Relaxed point defects in CaY3Al8 (R3m)

Each is one defect in a periodic cell, named by the atoms that it adds and removes. Nearby atoms may have rearranged, and its site needn't be the most stable one. Unless it was free, the lattice is the bulk crystal's, which may come from another functional.

One interstitial H atom (Al24Ca3HY9), relaxed in r2SCAN with the lattice free:
37
Lattice="-0.0087 -3.2187 9.1344 -0.0044 -9.6342 0.0078 8.3695 -4.8133 -0.0028" pbc="T T T"
H 4.466 -7.551 0.053
Al 4.175 -12.029 1.729
Al 6.972 -12.033 1.723
Al 8.364 -9.635 1.731
Al 1.39 -7.217 1.732
Al 6.974 -7.209 1.732
Al 5.575 -4.826 1.718
Al 1.395 -2.399 1.724
Al 2.771 -9.643 1.753
Al 4.173 -7.233 1.842
Y 8.354 -14.448 3.413
Y 5.572 -9.63 3.405
Y 2.791 -4.819 3.404
Al 5.571 -12.846 3.982
Al 2.766 -8.041 4.018
Al -0.002 -3.204 3.979
Y -0.003 -6.42 4.547
Y 2.775 -11.242 4.553
Y 5.58 -6.417 4.577
Al 4.166 -13.644 6.248
Al 6.969 -13.645 6.249
Al -0.009 -11.225 6.245
Al 5.584 -11.227 6.216
Al 6.978 -8.826 6.214
Al 1.399 -4.011 6.237
Al 1.369 -8.825 6.254
Al 4.186 -8.836 6.253
Al 2.777 -6.409 6.252
Y 2.755 -11.233 7.983
Y 8.356 -11.231 7.997
Y 5.564 -6.426 8.006
Al 5.663 -9.591 8.497
Al 8.346 -14.445 8.558
Al 2.78 -4.81 8.553
Ca -0.001 -12.841 9.128
Ca 5.554 -12.814 9.121
Ca 2.761 -8.005 9.122
